Relaxed point defects in In2ThI6 (P21/c)

Each is one defect in a periodic cell, named by the atoms that it adds and removes. Nearby atoms may have rearranged, and its site needn't be the most stable one. Unless it was free, the lattice is the bulk crystal's, which may come from another functional.

Te in place of one I atom (I35In12TeTh6, charge -1), relaxed in r2SCAN+rVV10:
54
Lattice="-7.8233 8.6176 -0.0188 -8.2788 0 -11.3292 -7.3677 -8.6176 11.2916" pbc="T T T"
I -10.961 4.47 -8.567
I -9.181 0.26 -8.411
I -13.323 1.649 -6.342
I -14.512 5.888 -6.28
Th -11.912 4.302 -5.709
I -10.602 -1.637 -5.052
I -17.225 2.734 -5.106
I -9.4 2.683 -4.956
I -10.565 6.947 -4.97
In -16.128 -3.35 -3.132
In -16.034 5.237 -3.117
I -14.738 -0.214 -2.966
In -8.258 5.239 -2.955
I -6.939 -0.2 -2.913
I -12.89 -4.44 -2.759
I -12.865 4.068 -2.772
In -3.679 0.906 -2.653
In -11.507 0.95 -2.649
In -19.613 0.996 -2.32
I -17.051 -5.922 -0.735
I -16.939 2.692 -0.687
I -18.151 -1.649 -0.646
I -10.358 -1.606 -0.595
I -9.194 2.645 -0.599
I -10.435 7.045 -0.594
Th -15.613 -8.569 -0.057
Th -15.623 0.012 -0.039
Th -7.802 -0.013 0.019
Te -13.078 -7.077 0.546
I -6.426 -2.668 0.647
I -14.197 -2.61 0.619
I -13.048 1.582 0.609
I -5.246 1.605 0.611
I -6.512 5.927 0.597
In -19.853 -0.82 2.349
In -14.942 -5.383 2.638
In -4.036 -0.893 2.623
I -10.718 -4.149 2.674
In -11.916 -0.932 2.701
I -10.633 4.516 2.707
I -16.553 0.198 2.869
I -8.678 0.186 2.947
In -7.471 -5.243 2.973
In -7.415 3.4 3.031
I -12.925 1.676 4.944
I -12.86 -7.048 5.001
I -14.147 -2.786 5.025
I -6.278 -2.729 5.024
Th -11.572 -4.339 5.608
Th -3.699 -4.311 5.653
I -8.955 -5.892 6.188
I -10.222 -1.668 6.247
I -14.392 -0.19 8.288
I -12.391 -4.538 8.554

Te in place of one I atom (I35In12TeTh6, charge +1), loosely relaxed in r2SCAN+rVV10:
54
Lattice="-7.8233 8.6176 -0.0188 -8.2788 0 -11.3292 -7.3677 -8.6176 11.2916" pbc="T T T"
Th -16.12 8.556 -11.271
I -11.258 5.1 -8.639
I -9.153 0.143 -8.331
I -13.292 1.817 -6.419
I -14.675 5.973 -6.219
Th -12.083 4.506 -5.574
I -9.513 2.84 -5.176
I -17.234 2.701 -5.062
I -10.707 -1.65 -5.028
I -10.609 7.069 -4.873
In -8.224 5.171 -3.092
In -8.309 -3.328 -3.033
I -14.666 -0.264 -2.994
I -6.812 -0.23 -2.874
I -12.871 -4.486 -2.672
In -11.439 0.963 -2.695
I -12.925 4.092 -2.695
In -19.569 0.984 -2.59
In -3.667 0.941 -2.484
I -18.039 -1.751 -0.951
I -16.998 2.648 -0.763
I -10.37 -1.532 -0.582
I -9.131 2.647 -0.648
I -16.733 -5.88 -0.504
I -10.372 6.922 -0.505
Th -15.524 0.068 -0.094
Th -7.757 -0.009 0.03
I -13.039 1.626 0.65
I -5.176 1.583 0.643
I -6.348 5.881 0.647
Te -12.907 -7.292 0.749
I -6.47 -2.711 0.705
I -14.23 -2.545 0.754
In -19.541 -1.043 1.45
I -10.732 -4.148 2.668
In -4.088 -0.975 2.673
In -11.799 -0.887 2.73
I -17.012 0.189 2.703
I -10.7 4.435 2.743
In -14.962 -5.442 2.874
In -7.542 -5.223 3.033
I -8.595 0.186 2.967
In -7.479 3.378 3.121
I -12.935 -7.01 5
I -6.311 -2.784 5.028
I -14.148 -2.747 5.034
I -12.956 1.623 5.037
Th -11.578 -4.337 5.614
Th -11.539 4.255 5.671
I -8.999 -5.974 6.168
I -10.191 -1.671 6.21
In -7.753 -3.45 8.025
I -14.406 -0.226 8.402
I -12.348 -4.535 8.569

Te in place of one I atom (I35In12TeTh6, charge +3), loosely relaxed in r2SCAN+rVV10:
54
Lattice="-7.8233 8.6176 -0.0188 -8.2788 0 -11.3292 -7.3677 -8.6176 11.2916" pbc="T T T"
Th -8.287 0.041 -11.215
I -10.321 4.356 -8.374
I -9.105 0.276 -8.316
I -14.44 5.758 -6.354
I -13.185 1.711 -6.232
Th -11.839 4.332 -5.441
I -10.536 -1.699 -5.094
I -17.253 2.587 -5.147
I -10.612 7.047 -4.92
I -9.322 2.759 -4.739
In -15.928 5.084 -3.306
I -6.908 -0.254 -2.902
In -11.518 0.918 -2.946
I -14.623 -0.53 -2.818
I -12.778 -4.582 -2.716
In -19.528 0.868 -2.611
I -12.802 4.116 -2.578
In -3.69 0.937 -2.471
In -8.423 5.269 -2.544
I -10.284 -1.78 -1.003
I -16.981 -5.928 -0.671
I -16.832 2.655 -0.698
I -18.128 -1.875 -0.616
I -9.294 2.567 -0.619
I -10.476 7.121 -0.453
Th -15.743 -0.063 -0.03
Th -7.747 0.029 -0.013
I -12.919 -7.212 0.518
I -6.603 5.856 0.633
Te -14.044 -2.863 0.667
I -5.268 1.63 0.679
I -6.527 -2.606 0.808
I -12.967 1.244 0.766
In -11.721 -1.381 1.399
In -19.766 -1.221 2.278
I -10.505 -3.796 2.692
I -9.559 0.091 2.681
I -10.648 4.486 2.695
In -3.912 -0.898 2.761
I -16.665 0.108 2.855
In -7.34 -5.296 3.118
In -14.94 -3.833 3.104
In -7.572 3.3 3.184
I -13.577 -6.079 4.201
I -6.306 -2.788 5.044
I -13.002 1.685 5.003
I -14.088 -2.089 5.113
Th -11.576 -4.049 5.637
Th -11.518 4.276 5.63
I -9.323 -6.039 6.006
I -10.101 -1.577 6.377
In -7.718 -3.645 8.104
I -12.577 -4.571 8.415
I -14.397 -0.187 8.419

Te in place of one I atom (I35In12TeTh6, atomic moments summing to 0.6 μB), relaxed in r2SCAN+rVV10:
54
Lattice="-7.8233 8.6176 -0.0188 -8.2788 0 -11.3292 -7.3677 -8.6176 11.2916" pbc="T T T"
Th -16.079 8.557 -11.3
I -10.994 4.83 -8.591
I -9.189 0.179 -8.368
I -13.287 1.748 -6.408
I -14.52 5.947 -6.296
Th -11.939 4.408 -5.675
I -17.234 2.73 -5.081
I -9.434 2.721 -5.056
I -10.652 -1.656 -5.036
I -10.56 7.015 -4.898
In -16.122 -3.364 -3.216
In -16.049 5.281 -3.118
I -14.736 -0.211 -2.987
In -8.251 5.17 -3.016
I -6.873 -0.185 -2.917
I -12.871 4.09 -2.771
I -12.915 -4.452 -2.708
In -11.499 0.956 -2.677
In -3.67 0.923 -2.526
In -19.569 1.01 -2.42
I -18.136 -1.651 -0.755
I -16.954 2.699 -0.723
I -16.876 -5.946 -0.625
I -10.37 -1.572 -0.611
I -9.186 2.638 -0.623
I -10.394 6.963 -0.549
Th -15.588 0.051 -0.067
Th -7.788 -0.016 0.005
Te -12.999 -7.15 0.648
I -6.458 -2.702 0.64
I -13.05 1.598 0.623
I -5.215 1.586 0.615
I -14.239 -2.579 0.688
I -6.39 5.877 0.678
In -19.684 -0.882 1.938
In -4.096 -0.953 2.636
In -15.056 -5.395 2.738
I -10.701 -4.134 2.672
In -11.859 -0.921 2.722
I -10.686 4.473 2.737
I -16.777 0.229 2.801
I -8.634 0.167 2.945
In -7.495 -5.225 3.005
In -7.459 3.384 3.108
I -12.899 -7.038 4.923
I -14.167 -2.796 5.007
I -6.302 -2.749 5.033
I -12.961 1.645 5.006
Th -11.59 -4.36 5.601
Th -3.725 -4.341 5.684
I -8.988 -5.93 6.205
I -10.242 -1.674 6.227
I -14.335 -0.278 8.378
I -12.375 -4.547 8.559

Te in place of one I atom (I35In12TeTh6, charge +2, atomic moments summing to 0.7 μB), relaxed in r2SCAN+rVV10:
54
Lattice="-7.8233 8.6176 -0.0188 -8.2788 0 -11.3292 -7.3677 -8.6176 11.2916" pbc="T T T"
Te -9.052 0.268 -8.379
I -10.623 4.343 -8.414
In -8.321 2.72 -7.295
I -13.216 1.604 -6.459
I -14.507 5.891 -6.294
Th -12.004 -4.154 -5.654
Th -12.024 4.309 -5.572
I -17.232 2.836 -5.14
I -10.548 6.877 -4.963
I -10.614 -1.549 -4.827
I -9.432 2.609 -4.664
In -16.057 -3.359 -3.213
I -14.799 -0.17 -3.07
In -16.104 5.25 -3.047
I -12.922 -4.577 -2.769
I -6.905 -0.211 -2.785
In -19.295 0.962 -2.803
In -3.713 0.942 -2.714
I -12.891 4.036 -2.695
In -8.269 5.26 -2.531
In -11.66 0.738 -2.398
I -17.01 -5.846 -0.784
I -16.971 2.657 -0.77
I -18.229 -1.657 -0.724
I -10.355 7.218 -0.578
I -10.196 -1.685 -0.461
I -9.222 2.694 -0.421
Th -15.51 -8.404 -0.204
Th -15.646 -0.043 -0.117
Th -7.744 0.073 0.148
I -14.224 -2.651 0.475
I -6.563 6.027 0.513
I -12.93 -7.034 0.61
I -13.079 1.549 0.603
I -5.14 1.787 0.654
I -6.06 -2.34 1.016
In -19.595 -1.079 2.298
In -3.678 -0.402 2.328
In -11.899 -0.998 2.506
I -10.662 -4.263 2.596
I -16.542 0.147 2.82
I -10.472 5.081 2.81
In -7.393 -5.265 2.98
I -8.762 0.239 3.028
In -7.554 3.422 3.054
I -14.408 -3.359 4.474
I -12.795 1.79 4.82
I -13.022 -7.206 4.867
I -6.353 -2.713 5.059
Th -11.564 -4.468 5.472
I -9.026 -6.007 6.131
I -10.477 -1.726 6.132
I -14.304 -0.221 8.184
I -12.564 -4.628 8.376
